Relaxed surfaces of ZrSc2CdB4 (P-6m2)

Miller indices refer to the conventional cell with roughly a = 3.2 Å, c = 11.7 Å. A slab's termination, or an adsorbate's site, needn't be the most stable one. Unless it was free, the lattice is the bulk crystal's, which may come from another functional.

A (0001) slab (4 B, 1 Cd, 2 Sc and 1 Zr atoms), relaxed in r2SCAN with the first 3 atoms held:
8
Lattice="3.17 0 0 -1.585 2.7453 0 0 0 24.5668" pbc="T T F"
B 1.585 0.915 11.794
B 0 1.83 11.798
Zr 0 0 13.594
Cd 0 1.83 7.521
Sc 0 0 10.115
B 1.585 0.915 15.389
B 0 1.83 15.388
Sc 0 0 17.077
